Relaxed structures from a DFT study of Sn on Si's site at the 90° Shockley partial in Si (Fd-3m)

They can include metastable forms and reference structures, such as a clean host or a free molecule. Learned potentials proposed many of the starting structures, and made any amorphous part.

The defect in the dipole's cell (Si575Sn), relaxed in r2SCAN:
576
Lattice="18.8602 -18.9094 0.0129 21.0645 18.9094 -0.0214 0 0 15.3992" pbc="T T T"
Si 19.644 -16.149 0.019
Si 21.831 -15.346 0.019
Si 15.077 -12.994 0.016
Si 21.739 -12.989 0.014
Si 17.297 -12.199 0.017
Si 23.924 -12.16 0.012
Si 10.55 -9.86 0.017
Si 17.265 -9.834 0.013
Si 23.899 -9.819 0.008
Si 19.49 -9.051 0.012
Si 19.52 -6.691 0.011
Si 26.127 -6.7 0
Si 8.258 -5.878 0.011
Si 15.07 -5.895 0.005
Si 21.748 -5.902 0.008
Si 28.34 -5.936 0.023
Si 28.384 -3.592 0.032
Si 15.167 -3.529 0.004
Si 21.852 -3.543 0.008
Si 3.679 -2.754 0.021
Si 17.44 -2.757 0.005
Si 24.087 -2.754 0
Si 17.734 -0.407 0.014
Si 1.083 0.398 0.031
Si 19.971 0.396 -0.004
Si 20.243 2.746 0.012
Si 34.052 2.707 0.031
Si 7.34 2.792 0.001
Si 13.741 2.894 0.016
Si 22.486 3.544 0.016
Si 15.95 3.604 0.007
Si 36.251 3.551 0.016
Si 29.367 5.832 0.019
Si 16.015 5.939 0.009
Si 22.614 5.902 0.005
Si 31.613 6.647 0.001
Si 18.225 6.709 0.003
Si 24.861 6.679 0.006
Si 24.891 9.048 0.004
Si 11.644 9.061 -0.01
Si 18.248 9.055 0.005
Si 13.849 9.823 0.024
Si 20.456 9.848 -0.001
Si 27.12 9.849 0.025
Si 20.422 12.204 -0.003
Si 27.098 12.219 0.008
Si 16.023 12.935 -0.009
Si 22.63 12.996 -0.004
Si 22.537 15.354 -0.006
Si 18.108 16.131 -0.008
Si 3.348 -0.396 0.081
Si 7.629 0.43 0.071
Si 29.342 3.429 0.081
Si 13.828 12.155 0.058
Si 30.6 -2.874 0.167
Si 13.346 0.612 0.263
Si 31.144 -0.639 0.685
Si 11.133 0.617 1.254
Si 33.349 -0.615 1.671
Si 11.718 -3.423 1.806
Si 10.576 2.868 1.759
Si 16.342 -16.146 1.95
Si 18.538 -15.342 1.949
Si 18.427 -12.986 1.939
Si 25.025 -12.958 1.923
Si 13.9 -12.254 1.939
Si 20.633 -12.195 1.937
Si 13.894 -9.861 1.93
Si 20.6 -9.84 1.933
Si 27.187 -9.82 1.907
Si 16.134 -9.061 1.939
Si 29.405 -9.098 1.926
Si 9.431 -9.039 1.943
Si 22.807 -9.041 1.934
Si 29.402 -6.779 1.933
Si 16.167 -6.685 1.941
Si 22.835 -6.691 1.932
Si 9.434 -6.634 1.931
Si 18.414 -5.907 1.937
Si 25.051 -5.91 1.925
Si 11.686 -5.822 1.869
Si 25.141 -3.558 1.927
Si 18.518 -3.543 1.94
Si 33.754 -2.906 1.933
Si 20.769 -2.752 1.93
Si 14.055 -2.701 1.908
Si 21.044 -0.4 1.913
Si 27.613 -0.43 1.881
Si 23.316 0.389 1.862
Si 37.716 0.402 1.919
Si 23.617 2.739 1.917
Si 4.079 2.763 1.933
Si 16.958 2.755 1.939
Si 32.741 3.385 1.933
Si 19.182 3.546 1.937
Si 25.914 3.489 1.912
Si 6.229 3.61 1.905
Si 12.709 3.73 1.921
Si 32.725 5.801 1.922
Si 19.295 5.901 1.93
Si 25.989 5.866 1.919
Si 12.734 6.037 1.93
Si 14.949 6.737 1.934
Si 21.519 6.698 1.929
Si 8.343 6.768 1.862
Si 28.266 9.032 1.938
Si 14.955 9.063 1.944
Si 21.554 9.058 1.928
Si 17.153 9.845 1.93
Si 23.779 9.847 1.927
Si 17.119 12.187 1.929
Si 23.754 12.212 1.925
Si 19.31 12.987 1.923
Si 25.975 13.018 1.931
Si 19.214 15.337 1.917
Si 21.398 16.143 1.917
Si 21.086 18.502 1.929
Si 31.597 -6.023 2.024
Si 4.832 -3.528 1.951
Si 27.358 -2.787 1.957
Si 7.056 -2.703 1.957
Si 14.526 -0.373 2.01
Si 4.48 0.416 2.001
Si 16.743 0.4 1.962
Si 28.251 6.63 1.957
Si 31.581 -3.701 2.096
Si 6.792 -0.337 2.107
Si 30.387 2.644 2.052
Si 29.81 0.335 2.326
Si 11.231 -0.341 3.462
Si 34.258 0.334 3.684
Si 9.467 3.684 3.695
Si 26.09 -9.07 3.839
Si 12.776 -9.031 3.847
Si 26.094 -6.743 3.85
Si 12.792 -6.631 3.824
Si 24.075 -2.76 3.847
Si 10.657 -2.648 3.753
Si 24.294 -0.405 3.822
Si 36.57 -0.418 3.787
Si 1.106 0.406 3.848
Si 26.513 0.368 3.774
Si 33.994 2.702 3.829
Si 13.678 2.782 3.827
Si 22.521 3.539 3.843
Si 36.218 3.532 3.837
Si 22.628 5.903 3.846
Si 9.45 6.008 3.764
Si 24.876 6.682 3.842
Si 24.91 9.059 3.845
Si 20.413 12.194 3.849
Si 27.145 12.255 3.847
Si 22.619 12.986 3.847
Si 22.519 15.343 3.842
Si 18.11 16.144 3.84
Si 19.659 -16.144 3.871
Si 21.841 -15.34 3.871
Si 15.068 -13.011 3.859
Si 21.737 -12.99 3.863
Si 17.291 -12.213 3.862
Si 23.928 -12.192 3.857
Si 10.547 -9.87 3.863
Si 23.891 -9.85 3.855
Si 17.264 -9.848 3.859
Si 19.489 -9.06 3.858
Si 19.522 -6.7 3.856
Si 28.309 -6.043 3.854
Si 15.054 -5.87 3.864
Si 21.746 -5.905 3.855
Si 8.321 -5.801 3.864
Si 28.331 -3.736 3.863
Si 34.821 -3.617 3.884
Si 15.126 -3.493 3.869
Si 21.849 -3.55 3.851
Si 8.309 -3.386 3.854
Si 3.653 -2.76 3.865
Si 17.42 -2.743 3.866
Si 3.336 -0.402 3.872
Si 17.72 -0.394 3.921
Si 13.427 0.425 3.901
Si 19.992 0.396 3.871
Si 20.268 2.747 3.854
Si 26.983 2.696 3.875
Si 7.295 2.894 3.857
Si 15.893 3.554 3.857
Si 29.356 5.821 3.914
Si 15.99 5.905 3.859
Si 31.609 6.634 3.854
Si 18.206 6.688 3.852
Si 11.642 6.772 3.852
Si 18.236 9.037 3.851
Si 11.639 9.09 3.859
Si 13.859 9.808 3.878
Si 20.444 9.839 3.852
Si 27.149 9.862 3.854
Si 13.846 12.127 3.911
Si 16.022 12.95 3.864
Si 30.466 -2.877 4.025
Si 29.323 3.42 3.982
Si 7.703 0.605 4.124
Si 29.907 -0.626 4.531
Si 9.906 0.608 5.124
Si 27.693 -0.619 5.521
Si 10.443 2.852 5.628
Si 11.708 -3.434 5.738
Si 33.415 -0.434 5.716
Si 37.701 0.394 5.706
Si 8.357 6.748 5.714
Si 21.106 18.51 5.744
Si 16.314 -16.155 5.783
Si 18.518 -15.354 5.79
Si 18.416 -12.996 5.79
Si 25.024 -12.943 5.796
Si 13.943 -12.206 5.783
Si 20.624 -12.206 5.789
Si 20.589 -9.851 5.786
Si 13.916 -9.83 5.77
Si 27.195 -9.829 5.759
Si 22.796 -9.059 5.779
Si 29.4 -9.068 5.794
Si 9.429 -9.046 5.789
Si 16.151 -9.047 5.781
Si 16.181 -6.68 5.778
Si 22.817 -6.714 5.781
Si 29.398 -6.746 5.801
Si 9.433 -6.644 5.785
Si 31.605 -6.013 5.841
Si 18.425 -5.905 5.78
Si 25.028 -5.945 5.775
Si 11.68 -5.831 5.763
Si 25.089 -3.61 5.777
Si 4.816 -3.545 5.779
Si 18.531 -3.547 5.778
Si 27.299 -2.901 5.767
Si 20.781 -2.752 5.778
Si 33.705 -2.798 5.785
Si 7.026 -2.706 5.771
Si 14.016 -2.695 5.817
Si 21.061 -0.402 5.789
Si 4.319 0.41 5.823
Si 16.584 0.406 5.843
Si 23.3 0.402 5.77
Si 16.946 2.749 5.781
Si 4.083 2.775 5.785
Si 23.595 2.752 5.779
Si 19.178 3.539 5.771
Si 25.871 3.525 5.78
Si 32.864 3.506 5.784
Si 6.238 3.632 5.801
Si 12.655 3.584 5.755
Si 12.702 5.928 5.763
Si 19.293 5.897 5.775
Si 25.972 5.892 5.779
Si 32.787 5.88 5.773
Si 14.915 6.693 5.785
Si 21.521 6.689 5.771
Si 28.229 6.665 5.809
Si 14.937 9.032 5.801
Si 21.554 9.049 5.772
Si 28.257 9.053 5.786
Si 17.144 9.814 5.778
Si 23.779 9.835 5.771
Si 17.122 12.155 5.775
Si 23.75 12.2 5.768
Si 19.306 12.986 5.773
Si 25.968 13.002 5.766
Si 19.217 15.343 5.768
Si 21.404 16.147 5.768
Si 31.584 -3.693 5.891
Si 6.527 -0.372 5.884
Si 14.262 -0.334 5.946
Si 30.637 2.676 5.871
Si 31.229 0.365 6.173
Si 9.813 -0.372 7.309
Si 26.772 0.326 7.536
Si 10.408 -2.679 7.596
Si 24.448 -0.413 7.638
Si 34.521 0.368 7.602
Si 9.464 3.677 7.588
Si 9.442 5.999 7.641
Si 19.644 -16.148 7.719
Si 21.831 -15.346 7.72
Si 15.076 -12.994 7.713
Si 21.739 -12.99 7.714
Si 17.296 -12.199 7.716
Si 23.924 -12.161 7.712
Si 10.55 -9.862 7.715
Si 17.264 -9.835 7.712
Si 23.899 -9.82 7.708
Si 12.786 -9.05 7.697
Si 19.489 -9.051 7.711
Si 26.106 -9.04 7.685
Si 12.814 -6.665 7.674
Si 19.52 -6.691 7.711
Si 26.127 -6.701 7.699
Si 8.258 -5.878 7.708
Si 15.07 -5.895 7.704
Si 21.747 -5.902 7.707
Si 28.34 -5.936 7.721
Si 28.385 -3.593 7.728
Si 34.809 -3.636 7.686
Si 8.184 -3.506 7.698
Si 15.166 -3.53 7.703
Si 21.851 -3.544 7.707
Si 3.679 -2.754 7.72
Si 17.439 -2.757 7.703
Si 24.086 -2.755 7.699
Si 17.733 -0.408 7.71
Si 36.729 -0.413 7.663
Si 1.083 0.398 7.731
Si 19.97 0.396 7.691
Si 20.243 2.746 7.699
Si 27.021 2.687 7.665
Si 34.046 2.707 7.7
Si 7.34 2.792 7.702
Si 13.741 2.894 7.716
Si 29.336 3.427 7.715
Si 22.486 3.544 7.693
Si 15.95 3.604 7.706
Si 36.246 3.552 7.697
Si 29.365 5.83 7.72
Si 16.015 5.939 7.709
Si 22.613 5.903 7.701
Si 31.612 6.646 7.696
Si 11.646 6.74 7.683
Si 18.225 6.709 7.702
Si 24.86 6.679 7.705
Si 24.891 9.048 7.701
Si 11.644 9.062 7.691
Si 18.248 9.055 7.705
Si 13.849 9.823 7.726
Si 20.456 9.848 7.698
Si 27.121 9.848 7.703
Si 20.422 12.204 7.697
Si 27.099 12.218 7.695
Si 16.021 12.939 7.69
Si 22.63 12.996 7.695
Si 22.537 15.354 7.693
Si 18.105 16.132 7.69
Si 30.604 -2.878 7.849
Si 3.348 -0.396 7.782
Si 7.63 0.429 7.772
Si 13.827 12.156 7.759
Si 13.347 0.613 7.962
Si 31.14 -0.641 8.348
Si 11.134 0.618 8.954
Si 33.341 -0.609 9.36
Si 11.719 -3.42 9.505
Si 10.577 2.868 9.46
Si 16.329 -16.146 9.642
Si 18.529 -15.344 9.645
Si 18.424 -12.987 9.639
Si 25.025 -12.958 9.623
Si 13.899 -12.254 9.637
Si 20.631 -12.197 9.637
Si 13.895 -9.859 9.629
Si 20.598 -9.841 9.633
Si 27.187 -9.819 9.607
Si 16.134 -9.061 9.638
Si 29.405 -9.096 9.626
Si 9.432 -9.032 9.64
Si 22.806 -9.043 9.634
Si 29.401 -6.777 9.633
Si 16.166 -6.685 9.64
Si 22.834 -6.693 9.631
Si 9.436 -6.63 9.628
Si 18.413 -5.908 9.636
Si 25.05 -5.912 9.624
Si 11.688 -5.818 9.568
Si 25.14 -3.56 9.626
Si 4.832 -3.531 9.649
Si 18.515 -3.544 9.639
Si 33.75 -2.899 9.63
Si 20.765 -2.754 9.628
Si 14.057 -2.699 9.607
Si 21.037 -0.402 9.609
Si 27.611 -0.432 9.581
Si 23.306 0.386 9.557
Si 37.71 0.402 9.616
Si 30.467 2.583 9.604
Si 23.587 2.739 9.601
Si 4.077 2.762 9.634
Si 16.962 2.755 9.636
Si 32.769 3.381 9.608
Si 19.187 3.545 9.631
Si 25.867 3.49 9.59
Si 6.227 3.609 9.605
Si 12.711 3.73 9.621
Si 32.722 5.801 9.617
Si 19.295 5.9 9.628
Si 25.984 5.87 9.621
Si 12.735 6.037 9.631
Si 14.949 6.738 9.635
Si 21.519 6.697 9.626
Si 28.239 6.67 9.637
Si 8.342 6.768 9.562
Si 14.954 9.065 9.646
Si 21.555 9.057 9.626
Si 28.258 9.058 9.622
Si 17.154 9.846 9.629
Si 23.779 9.848 9.625
Si 17.118 12.188 9.628
Si 23.755 12.213 9.623
Si 19.31 12.987 9.623
Si 25.977 13.014 9.626
Si 19.212 15.338 9.616
Si 21.397 16.143 9.616
Si 21.082 18.502 9.627
Si 31.594 -6.014 9.723
Si 27.359 -2.79 9.655
Si 7.057 -2.704 9.656
Si 14.528 -0.372 9.709
Si 4.479 0.416 9.701
Si 16.745 0.401 9.66
Si 31.576 -3.689 9.793
Si 6.792 -0.337 9.807
Si 29.823 0.315 10.002
Si 11.232 -0.34 11.162
Si 34.25 0.33 11.382
Si 9.468 3.684 11.394
Si 26.09 -9.069 11.539
Si 12.788 -9.012 11.546
Si 26.094 -6.742 11.549
Si 12.799 -6.618 11.524
Si 24.06 -2.779 11.546
Si 10.658 -2.646 11.453
Si 24.261 -0.433 11.519
Si 36.566 -0.419 11.486
Si 26.47 0.32 11.469
Si 1.103 0.405 11.547
Si 33.99 2.697 11.53
Si 13.683 2.783 11.527
Si 22.514 3.54 11.544
Si 36.213 3.529 11.536
Si 22.625 5.904 11.546
Si 9.45 6.009 11.464
Si 24.871 6.686 11.542
Si 24.909 9.063 11.545
Si 20.414 12.193 11.548
Si 27.144 12.259 11.546
Si 22.62 12.986 11.546
Si 22.519 15.342 11.541
Si 18.11 16.144 11.539
Si 19.651 -16.145 11.569
Si 21.835 -15.341 11.57
Si 15.064 -13.013 11.558
Si 21.735 -12.99 11.562
Si 17.288 -12.215 11.561
Si 23.927 -12.193 11.557
Si 23.891 -9.85 11.555
Si 10.564 -9.842 11.562
Si 17.262 -9.85 11.559
Si 19.486 -9.063 11.558
Si 19.517 -6.705 11.556
Si 28.309 -6.04 11.554
Si 15.059 -5.862 11.563
Si 21.74 -5.913 11.555
Si 8.322 -5.8 11.564
Si 28.333 -3.732 11.563
Si 21.837 -3.561 11.55
Si 34.82 -3.616 11.58
Si 15.129 -3.487 11.569
Si 8.31 -3.385 11.554
Si 3.654 -2.764 11.564
Si 17.422 -2.741 11.566
Si 3.335 -0.404 11.571
Si 17.721 -0.392 11.621
Si 13.429 0.426 11.6
Si 19.992 0.396 11.571
Si 26.81 2.642 11.568
Si 20.265 2.748 11.554
Si 7.295 2.894 11.556
Si 15.899 3.553 11.556
Si 15.992 5.905 11.559
Si 29.358 5.99 11.608
Si 18.207 6.687 11.552
Si 31.632 6.674 11.551
Si 11.642 6.773 11.552
Si 18.238 9.037 11.55
Si 11.639 9.092 11.559
Si 13.857 9.814 11.578
Si 20.445 9.837 11.551
Si 27.148 9.868 11.554
Si 13.842 12.136 11.611
Si 16.021 12.952 11.562
Si 30.465 -2.865 11.727
Sn 29.308 3.411 11.706
Si 7.703 0.604 11.823
Si 29.91 -0.609 12.234
Si 9.906 0.609 12.823
Si 27.69 -0.613 13.218
Si 10.444 2.852 13.327
Si 11.71 -3.431 13.439
Si 33.432 -0.448 13.423
Si 37.697 0.393 13.406
Si 8.357 6.749 13.413
Si 21.103 18.51 13.443
Si 16.305 -16.156 13.488
Si 18.511 -15.356 13.492
Si 18.414 -12.997 13.49
Si 25.024 -12.943 13.495
Si 13.943 -12.205 13.484
Si 20.623 -12.207 13.488
Si 20.588 -9.852 13.486
Si 13.917 -9.827 13.47
Si 27.195 -9.828 13.459
Si 22.796 -9.06 13.479
Si 29.4 -9.065 13.494
Si 9.43 -9.039 13.491
Si 16.152 -9.046 13.482
Si 16.181 -6.679 13.478
Si 22.817 -6.714 13.481
Si 29.398 -6.744 13.502
Si 9.434 -6.639 13.486
Si 31.603 -6.002 13.543
Si 18.425 -5.906 13.481
Si 25.028 -5.944 13.475
Si 11.682 -5.827 13.463
Si 25.089 -3.609 13.477
Si 4.817 -3.548 13.48
Si 18.529 -3.547 13.479
Si 27.3 -2.897 13.468
Si 20.779 -2.754 13.479
Si 33.712 -2.806 13.488
Si 7.027 -2.706 13.471
Si 14.017 -2.693 13.518
Si 21.057 -0.404 13.491
Si 4.318 0.41 13.522
Si 16.586 0.407 13.545
Si 23.294 0.399 13.472
Si 16.95 2.749 13.484
Si 4.081 2.774 13.482
Si 23.566 2.753 13.495
Si 19.184 3.538 13.476
Si 25.829 3.526 13.499
Si 32.903 3.51 13.511
Si 6.237 3.632 13.5
Si 12.657 3.584 13.453
Si 12.703 5.929 13.462
Si 19.293 5.897 13.476
Si 25.97 5.895 13.475
Si 32.785 5.885 13.477
Si 14.915 6.694 13.484
Si 21.521 6.688 13.473
Si 28.218 6.706 13.527
Si 14.938 9.033 13.499
Si 21.555 9.048 13.473
Si 28.249 9.081 13.502
Si 17.145 9.814 13.476
Si 23.78 9.835 13.472
Si 17.122 12.155 13.473
Si 23.75 12.201 13.469
Si 19.306 12.986 13.472
Si 25.97 12.998 13.471
Si 19.217 15.343 13.467
Si 21.404 16.147 13.467
Si 31.581 -3.679 13.598
Si 6.526 -0.372 13.583
Si 14.264 -0.333 13.646
Si 30.732 2.625 13.73
Si 31.252 0.322 13.907
Si 9.813 -0.372 15.008
Si 26.773 0.329 15.236
Si 10.408 -2.679 15.296
Si 24.449 -0.412 15.337
Si 34.526 0.366 15.311
Si 9.464 3.677 15.286
Si 9.442 5.999 15.34
Si 12.786 -9.05 15.397
Si 26.107 -9.039 15.385
Si 12.814 -6.665 15.374
Si 34.814 -3.641 15.389
Si 8.184 -3.506 15.399
Si 36.733 -0.414 15.368
Si 27.025 2.69 15.362
Si 11.646 6.74 15.382
